Relaxed structures from a DFT study of GeCl4 adsorbed on α-quartz SiO2(0001) with 9.7 geminal silanols per nm²

They can include metastable forms and reference structures, such as a clean host or a free molecule. Learned potentials proposed many of the starting structures, and made any amorphous part.

A slab (Cl4GeH28O84Si35), relaxed in r2SCAN+rVV10 with the first 56 atoms held:
152
Lattice="12.8783 0 0 -6.4392 11.153 0 0 0 30" pbc="T T F"
O 4.898 0.035 5
H 0.004 0.703 5.009
O 0.299 1.628 5
H 8.283 2.296 5.009
O 8.578 3.221 5
H 3.683 3.89 5.009
O 3.978 4.815 5
H -0.916 5.483 5.009
O -0.621 6.408 5
H 7.363 7.076 5.009
O 7.658 8.001 5
H 2.764 8.669 5.009
O 3.058 9.595 5
H -1.836 10.263 5.009
H 6.634 0.006 5.192
H 2.035 1.599 5.192
H 10.314 3.192 5.192
H 5.714 4.786 5.192
H 1.115 6.379 5.192
H -3.485 7.972 5.192
H 4.794 9.565 5.192
O 7.541 0.274 5.441
O 2.942 1.867 5.441
O -1.658 3.46 5.441
O 6.621 5.053 5.441
O 2.022 6.647 5.441
O -2.578 8.24 5.441
O 5.701 9.833 5.441
Si 4.106 0.968 6.098
Si -0.493 2.562 6.098
Si 7.786 4.155 6.098
Si 3.187 5.748 6.098
Si -1.413 7.341 6.098
Si 6.866 8.935 6.098
Si 2.267 10.528 6.098
O 9.677 0.513 6.697
O 5.077 2.107 6.697
O 0.478 3.7 6.697
O 8.757 5.293 6.697
O 4.157 6.887 6.697
O -0.442 8.48 6.697
O -5.042 10.073 6.697
O -0.869 1.538 7.291
O 7.41 3.131 7.291
O 2.81 4.724 7.291
O -1.789 6.317 7.291
O 6.49 7.911 7.291
O 1.891 9.504 7.291
O -2.709 11.097 7.291
Si 10.744 0.739 7.89
Si 6.144 2.333 7.89
Si 1.545 3.926 7.89
Si -3.054 5.519 7.89
Si 5.224 7.113 7.89
Si 0.625 8.706 7.89
Si -3.974 10.299 7.89
O 6.616 0.913 8.484
O 2.016 2.505 8.483
O 10.297 4.1 8.488
O 5.695 5.693 8.484
O 1.096 7.286 8.487
O -3.504 8.878 8.484
O 4.782 10.473 8.483
O 10.066 1.574 9.096
O 5.467 3.169 9.096
O 0.868 4.758 9.096
O 9.142 6.354 9.094
O 4.548 7.949 9.096
O -0.054 9.542 9.094
O -4.652 11.133 9.097
Si 1.748 1.475 9.699
Si 10.028 3.068 9.702
Si 5.428 4.663 9.7
Si 0.826 6.252 9.698
Si -3.774 7.847 9.698
Si 4.512 9.444 9.698
Si -0.091 11.036 9.699
O 4.898 0.092 10.38
O 0.298 1.681 10.38
O 8.578 3.278 10.381
O 3.978 4.872 10.38
O -0.632 6.448 10.366
O 7.656 8.057 10.38
O 3.059 9.656 10.37
O 7.493 0.123 10.815
O 2.892 1.715 10.815
O -1.707 3.303 10.821
O 6.574 4.903 10.815
O 1.966 6.488 10.82
O -2.628 8.083 10.815
O 5.653 9.681 10.819
Si 4.19 1.039 11.484
Si -0.41 2.622 11.49
Si 7.871 4.224 11.487
Si 3.266 5.812 11.488
Si -1.329 7.398 11.473
Si 6.949 8.999 11.489
Si 2.352 10.595 11.481
O 9.859 0.535 11.992
O 5.257 2.138 11.986
O 0.659 3.717 11.996
O 8.941 5.319 11.991
O 4.331 6.911 11.993
O -0.246 8.489 11.956
O -4.859 10.093 11.997
O 3.739 0.214 12.8
O -0.86 1.794 12.804
O 7.416 3.401 12.802
O 2.818 4.982 12.802
O -1.774 6.582 12.797
O 6.494 8.172 12.801
O 1.903 9.758 12.788
Si 10.765 0.892 13.289
Si 6.17 2.488 13.28
Si 1.569 4.076 13.289
Si -3.024 5.677 13.284
Si 5.243 7.267 13.287
Si 0.653 8.847 13.257
Si -3.943 10.454 13.286
O 6.919 1.23 13.971
O 2.313 2.827 14
O -2.287 4.427 13.998
O 5.982 6.016 13.998
O 1.392 7.6 13.973
O -3.189 9.205 13.988
O 5.058 10.795 14.01
H 6.494 0.374 14.172
H 1.904 1.96 14.193
H 10.181 3.559 14.185
H 5.573 5.15 14.19
H 0.974 6.743 14.188
H -3.594 8.338 14.189
H -1.259 9.544 14.21
O -0.302 9.739 14.243
H 4.652 9.922 14.185
O 1.572 0.189 14.303
H 8.891 1.589 14.301
O 9.843 1.797 14.293
H 4.292 3.175 14.291
O 5.246 3.371 14.301
H -0.31 4.776 14.289
O 0.644 4.97 14.3
H 7.981 6.385 14.291
O 8.934 6.579 14.293
H 3.368 7.975 14.296
O 4.322 8.168 14.296
H -5.821 11.146 14.298
Cl 2.05 10.186 16.417
Cl 5.203 0.13 16.9
Cl -0.534 7.869 16.925
Ge 0.199 9.802 17.387
Cl 0.547 9.888 19.474

A slab (Cl4GeH28O84Si35), relaxed in r2SCAN+rVV10 with the first 56 atoms held:
152
Lattice="12.8783 0 0 -6.4392 11.153 0 0 0 30" pbc="T T F"
O 4.898 0.035 5
H 0.004 0.703 5.009
O 0.299 1.628 5
H 8.283 2.296 5.009
O 8.578 3.221 5
H 3.683 3.89 5.009
O 3.978 4.815 5
H -0.916 5.483 5.009
O -0.621 6.408 5
H 7.363 7.076 5.009
O 7.658 8.001 5
H 2.764 8.669 5.009
O 3.058 9.595 5
H -1.836 10.263 5.009
H 6.634 0.006 5.192
H 2.035 1.599 5.192
H 10.314 3.192 5.192
H 5.714 4.786 5.192
H 1.115 6.379 5.192
H -3.485 7.972 5.192
H 4.794 9.565 5.192
O 7.541 0.274 5.441
O 2.942 1.867 5.441
O -1.658 3.46 5.441
O 6.621 5.053 5.441
O 2.022 6.647 5.441
O -2.578 8.24 5.441
O 5.701 9.833 5.441
Si 4.106 0.968 6.098
Si -0.493 2.562 6.098
Si 7.786 4.155 6.098
Si 3.187 5.748 6.098
Si -1.413 7.341 6.098
Si 6.866 8.935 6.098
Si 2.267 10.528 6.098
O 9.677 0.513 6.697
O 5.077 2.107 6.697
O 0.478 3.7 6.697
O 8.757 5.293 6.697
O 4.157 6.887 6.697
O -0.442 8.48 6.697
O -5.042 10.073 6.697
O -0.869 1.538 7.291
O 7.41 3.131 7.291
O 2.81 4.724 7.291
O -1.789 6.317 7.291
O 6.49 7.911 7.291
O 1.891 9.504 7.291
O -2.709 11.097 7.291
Si 10.744 0.739 7.89
Si 6.144 2.333 7.89
Si 1.545 3.926 7.89
Si -3.054 5.519 7.89
Si 5.224 7.113 7.89
Si 0.625 8.706 7.89
Si -3.974 10.299 7.89
O 6.617 0.914 8.488
O 2.016 2.505 8.484
O 10.296 4.099 8.486
O 5.695 5.692 8.484
O 1.102 7.287 8.483
O -3.502 8.879 8.483
O 4.776 10.471 8.483
O 10.067 1.571 9.096
O 5.463 3.168 9.094
O 0.87 4.762 9.097
O 9.145 6.355 9.094
O 4.547 7.947 9.097
O -0.053 9.541 9.096
O -4.651 11.135 9.096
Si 1.749 1.476 9.7
Si 10.026 3.065 9.698
Si 5.426 4.662 9.699
Si 0.833 6.257 9.699
Si -3.77 7.849 9.699
Si 4.508 9.442 9.699
Si -0.09 11.035 9.702
O 4.899 0.092 10.382
O 0.299 1.685 10.381
O 8.569 3.263 10.368
O 3.977 4.871 10.381
O -0.619 6.468 10.372
O 7.659 8.058 10.38
O 3.058 9.649 10.38
O 7.493 0.117 10.82
O 2.896 1.718 10.814
O -1.712 3.302 10.819
O 6.572 4.898 10.814
O 1.975 6.495 10.819
O -2.624 8.089 10.814
O 5.653 9.682 10.815
Si 4.192 1.039 11.486
Si -0.412 2.626 11.488
Si 7.871 4.213 11.475
Si 3.27 5.813 11.49
Si -1.327 7.409 11.481
Si 6.951 9.005 11.484
Si 2.351 10.59 11.49
O 9.858 0.532 11.996
O 5.263 2.134 11.99
O 0.653 3.725 11.993
O 8.953 5.304 11.959
O 4.341 6.907 11.997
O -0.259 8.502 11.992
O -4.861 10.105 11.985
O 3.736 0.218 12.802
O -0.861 1.797 12.802
O 7.425 3.397 12.797
O 2.815 4.987 12.802
O -1.777 6.573 12.789
O 6.5 8.181 12.8
O 1.9 9.762 12.803
Si 10.769 0.892 13.29
Si 6.174 2.492 13.284
Si 1.564 4.082 13.287
Si -3.026 5.662 13.26
Si 5.256 7.269 13.287
Si 0.647 8.86 13.289
Si -3.948 10.456 13.28
O 6.912 1.242 13.998
O 2.303 2.831 13.999
O -2.287 4.416 13.976
O 6.009 6.02 13.99
O 1.378 7.611 14.011
O -3.197 9.198 13.968
O 5.072 10.795 14.001
H 6.501 0.374 14.184
H 1.894 1.965 14.191
H 10.175 3.557 14.189
H 5.603 5.153 14.189
H 7.943 6.359 14.219
O 8.899 6.554 14.248
H 0.973 6.737 14.185
H -3.621 8.343 14.173
H 4.663 9.928 14.193
O 1.566 0.184 14.301
H 8.889 1.591 14.289
O 9.843 1.786 14.299
H 4.3 3.199 14.29
O 5.254 3.394 14.291
H -0.311 4.791 14.297
O 0.643 4.984 14.295
H 3.379 7.963 14.298
O 4.332 8.159 14.302
H -1.227 9.559 14.3
O -0.275 9.767 14.291
H -5.827 11.142 14.29
Cl -1.593 7.049 16.387
Cl 8.004 8.14 16.903
Cl 8.725 4.73 16.983
Ge -3.424 6.675 17.396
Cl -3.041 6.808 19.474

A slab (Cl4GeH28O84Si35), relaxed in r2SCAN+rVV10 with the first 56 atoms held:
152
Lattice="12.8783 0 0 -6.4392 11.153 0 0 0 30" pbc="T T F"
O 4.898 0.035 5
H 0.004 0.703 5.009
O 0.299 1.628 5
H 8.283 2.296 5.009
O 8.578 3.221 5
H 3.683 3.89 5.009
O 3.978 4.815 5
H -0.916 5.483 5.009
O -0.621 6.408 5
H 7.363 7.076 5.009
O 7.658 8.001 5
H 2.764 8.669 5.009
O 3.058 9.595 5
H -1.836 10.263 5.009
H 6.634 0.006 5.192
H 2.035 1.599 5.192
H 10.314 3.192 5.192
H 5.714 4.786 5.192
H 1.115 6.379 5.192
H -3.485 7.972 5.192
H 4.794 9.565 5.192
O 7.541 0.274 5.441
O 2.942 1.867 5.441
O -1.658 3.46 5.441
O 6.621 5.053 5.441
O 2.022 6.647 5.441
O -2.578 8.24 5.441
O 5.701 9.833 5.441
Si 4.106 0.968 6.098
Si -0.493 2.562 6.098
Si 7.786 4.155 6.098
Si 3.187 5.748 6.098
Si -1.413 7.341 6.098
Si 6.866 8.935 6.098
Si 2.267 10.528 6.098
O 9.677 0.513 6.697
O 5.077 2.107 6.697
O 0.478 3.7 6.697
O 8.757 5.293 6.697
O 4.157 6.887 6.697
O -0.442 8.48 6.697
O -5.042 10.073 6.697
O -0.869 1.538 7.291
O 7.41 3.131 7.291
O 2.81 4.724 7.291
O -1.789 6.317 7.291
O 6.49 7.911 7.291
O 1.891 9.504 7.291
O -2.709 11.097 7.291
Si 10.744 0.739 7.89
Si 6.144 2.333 7.89
Si 1.545 3.926 7.89
Si -3.054 5.519 7.89
Si 5.224 7.113 7.89
Si 0.625 8.706 7.89
Si -3.974 10.299 7.89
O 6.614 0.913 8.487
O 2.016 2.506 8.486
O 10.301 4.098 8.477
O 5.697 5.694 8.487
O 1.096 7.286 8.486
O -3.505 8.878 8.485
O 4.776 10.472 8.485
O 10.064 1.573 9.095
O 5.466 3.169 9.095
O 0.867 4.762 9.095
O 9.148 6.351 9.097
O 4.545 7.948 9.095
O -0.052 9.541 9.096
O -4.652 11.134 9.095
Si 1.748 1.474 9.7
Si 10.026 3.069 9.692
Si 5.428 4.662 9.701
Si 0.83 6.256 9.701
Si -3.771 7.846 9.7
Si 4.509 9.442 9.7
Si -0.091 11.035 9.701
O 4.897 0.087 10.382
O 0.295 1.678 10.376
O 8.573 3.285 10.362
O 3.976 4.87 10.378
O -0.62 6.463 10.382
O 7.655 8.046 10.378
O 3.061 9.651 10.385
O 7.494 0.121 10.817
O 2.892 1.712 10.818
O -1.712 3.305 10.813
O 6.569 4.898 10.823
O 1.976 6.496 10.816
O -2.626 8.087 10.815
O 5.658 9.681 10.813
Si 4.189 1.032 11.488
Si -0.412 2.628 11.479
Si 7.873 4.22 11.479
Si 3.271 5.813 11.487
Si -1.33 7.407 11.487
Si 6.952 8.997 11.483
Si 2.35 10.595 11.49
O 9.856 0.54 11.996
O 5.261 2.125 11.99
O 0.657 3.729 11.969
O 8.94 5.316 11.986
O 4.342 6.905 11.995
O -0.261 8.504 11.991
O -4.848 10.086 11.979
O 3.736 0.21 12.804
O -0.861 1.808 12.799
O 7.436 3.378 12.788
O 2.814 4.987 12.799
O -1.785 6.585 12.801
O 6.495 8.182 12.802
O 1.895 9.772 12.804
Si 10.771 0.9 13.286
Si 6.177 2.489 13.278
Si 1.556 4.086 13.27
Si -3.034 5.678 13.284
Si 5.249 7.271 13.289
Si 0.645 8.864 13.288
Si -3.955 10.455 13.282
O 6.898 1.241 14.011
O 2.278 2.823 13.979
O -2.293 4.429 13.998
O 5.994 6.03 14.009
O 1.385 7.617 14.004
O -3.217 9.212 14.009
O 5.074 10.802 13.996
H 1.865 1.947 14.131
H 6.489 0.37 14.186
H 10.178 3.561 14.187
H 5.594 5.153 14.186
H 0.977 6.745 14.182
H -3.624 8.342 14.193
H 4.664 9.935 14.186
H 0.59 0 14.267
O 1.543 0.203 14.269
H 8.897 1.598 14.299
O 9.85 1.795 14.3
H 4.321 3.217 14.303
O 5.27 3.422 14.268
H -0.325 4.782 14.271
O 0.626 4.993 14.262
H 7.962 6.379 14.283
O 8.916 6.575 14.288
H 3.365 7.975 14.281
O 4.319 8.169 14.293
H -1.237 9.567 14.283
O -0.284 9.764 14.291
Cl 3.14 4.834 16.584
Cl 3.764 1.418 16.67
Cl 0.481 2.571 16.785
Ge 2.485 2.967 17.346
Cl 2.58 3.047 19.459

A slab (Cl4GeH28O84Si35), relaxed in r2SCAN+rVV10 with the first 56 atoms held:
152
Lattice="12.8783 0 0 -6.4392 11.153 0 0 0 30" pbc="T T F"
O 4.898 0.035 5
H 0.004 0.703 5.009
O 0.299 1.628 5
H 8.283 2.296 5.009
O 8.578 3.221 5
H 3.683 3.89 5.009
O 3.978 4.815 5
H -0.916 5.483 5.009
O -0.621 6.408 5
H 7.363 7.076 5.009
O 7.658 8.001 5
H 2.764 8.669 5.009
O 3.058 9.595 5
H -1.836 10.263 5.009
H 6.634 0.006 5.192
H 2.035 1.599 5.192
H 10.314 3.192 5.192
H 5.714 4.786 5.192
H 1.115 6.379 5.192
H -3.485 7.972 5.192
H 4.794 9.565 5.192
O 7.541 0.274 5.441
O 2.942 1.867 5.441
O -1.658 3.46 5.441
O 6.621 5.053 5.441
O 2.022 6.647 5.441
O -2.578 8.24 5.441
O 5.701 9.833 5.441
Si 4.106 0.968 6.098
Si -0.493 2.562 6.098
Si 7.786 4.155 6.098
Si 3.187 5.748 6.098
Si -1.413 7.341 6.098
Si 6.866 8.935 6.098
Si 2.267 10.528 6.098
O 9.677 0.513 6.697
O 5.077 2.107 6.697
O 0.478 3.7 6.697
O 8.757 5.293 6.697
O 4.157 6.887 6.697
O -0.442 8.48 6.697
O -5.042 10.073 6.697
O -0.869 1.538 7.291
O 7.41 3.131 7.291
O 2.81 4.724 7.291
O -1.789 6.317 7.291
O 6.49 7.911 7.291
O 1.891 9.504 7.291
O -2.709 11.097 7.291
Si 10.744 0.739 7.89
Si 6.144 2.333 7.89
Si 1.545 3.926 7.89
Si -3.054 5.519 7.89
Si 5.224 7.113 7.89
Si 0.625 8.706 7.89
Si -3.974 10.299 7.89
O 6.621 0.914 8.483
O 2.017 2.506 8.484
O 10.295 4.097 8.483
O 5.697 5.694 8.487
O 1.096 7.286 8.485
O -3.503 8.879 8.487
O 4.776 10.472 8.484
O 10.067 1.573 9.097
O 5.466 3.168 9.096
O 0.868 4.762 9.096
O 9.148 6.351 9.096
O 4.542 7.947 9.094
O -0.051 9.542 9.096
O -4.653 11.135 9.094
Si 1.749 1.476 9.699
Si 10.027 3.068 9.699
Si 5.429 4.662 9.702
Si 0.829 6.256 9.701
Si -3.773 7.845 9.698
Si 4.505 9.441 9.699
Si -0.088 11.037 9.698
O 4.899 0.096 10.371
O 0.299 1.685 10.38
O 8.578 3.275 10.381
O 3.979 4.872 10.382
O -0.621 6.465 10.381
O 7.646 8.04 10.365
O 3.057 9.651 10.381
O 7.493 0.122 10.819
O 2.894 1.716 10.815
O -1.706 3.309 10.814
O 6.573 4.897 10.82
O 1.975 6.497 10.816
O -2.633 8.081 10.82
O 5.651 9.676 10.814
Si 4.192 1.036 11.481
Si -0.409 2.632 11.484
Si 7.87 4.216 11.49
Si 3.272 5.818 11.487
Si -1.333 7.405 11.489
Si 6.95 8.991 11.472
Si 2.349 10.594 11.489
O 9.858 0.535 11.997
O 5.26 2.129 11.992
O 0.659 3.731 11.986
O 8.938 5.312 11.996
O 4.342 6.913 11.992
O -0.269 8.505 11.993
O -4.843 10.08 11.952
O 3.742 0.2 12.789
O -0.861 1.809 12.8
O 7.419 3.389 12.804
O 2.817 4.996 12.802
O -1.781 6.577 12.802
O 6.505 8.176 12.796
O 1.894 9.767 12.802
Si 10.774 0.895 13.286
Si 6.166 2.486 13.289
Si 1.571 4.082 13.281
Si -3.03 5.671 13.29
Si 5.255 7.271 13.284
Si 0.643 8.862 13.287
Si -3.947 10.441 13.255
O 6.899 1.236 14.008
O 2.319 2.825 13.973
O -2.288 4.421 14.001
O 5.992 6.021 13.998
O 1.383 7.611 13.998
O -3.21 9.197 13.977
O 5.09 10.799 13.986
O 1.532 0.183 14.235
H 6.493 0.364 14.185
H 1.895 1.968 14.171
H 10.181 3.555 14.193
H 5.581 5.154 14.186
H 0.974 6.745 14.191
H -3.627 8.338 14.189
H 4.685 9.932 14.188
H -5.863 11.141 14.199
H 8.897 1.587 14.299
O 9.85 1.783 14.303
H 4.292 3.183 14.3
O 5.244 3.389 14.294
H -0.308 4.77 14.291
O 0.646 4.966 14.3
H 7.969 6.37 14.29
O 8.922 6.566 14.299
H 3.382 7.979 14.291
O 4.335 8.174 14.292
H -1.232 9.57 14.297
O -0.278 9.762 14.296
Cl 3.821 0.612 16.463
Cl 0.522 1.708 16.862
Cl -5.22 9.447 16.88
Ge 1.944 0.222 17.376
Cl 2.23 0.291 19.474
